Relaxed structures from a DFT study of a free-standing (100) film of 2 cation layers cut from antipolar orthorhombic (Pbca) Hf0.5Zr0.5O2; indexed on a 10.0 × 5.2 × 5.1 Å cell, Hf and Zr in alternate planes, bare

They can include metastable forms, forms that only their symmetry keeps from distorting, and reference structures, such as a clean host or a free molecule. Many lattices were held, and may come from another functional. Learned potentials proposed many of the starting structures, and made any amorphous part.

A film (2 Hf, 8 O and 2 Zr atoms), relaxed in r2SCAN+rVV10:
12
Lattice="5.0634 0 0 0 5.2385 0 0 0 18.2" pbc="T T F"
O 2.114 3.508 7.018
O 4.663 4.452 7.015
Zr 3.766 3.032 7.981
Hf 1.224 4.899 8.069
O 2.466 1.266 8.699
O 5.01 1.392 8.702
O 0.103 3.885 9.501
O 2.623 4.011 9.498
Hf 1.345 2.28 10.131
Zr 3.867 0.413 10.22
O 0.456 0.888 11.182
O 2.97 1.833 11.185

A film (2 Hf, 8 O and 2 Zr atoms), relaxed in r2SCAN+rVV10:
12
Lattice="5.0634 0 0 0 5.2385 0 0 0 18.2" pbc="T T F"
O 0.467 3.474 7
O 2.982 4.385 7.007
Zr 3.919 2.977 7.98
Hf 1.387 4.854 8.065
O 0.049 1.194 8.679
O 2.564 1.362 8.671
O 0.049 3.813 9.521
O 2.564 3.982 9.528
Hf 1.387 2.235 10.134
Zr 3.919 0.358 10.22
O 0.466 0.857 11.2
O 2.982 1.766 11.192
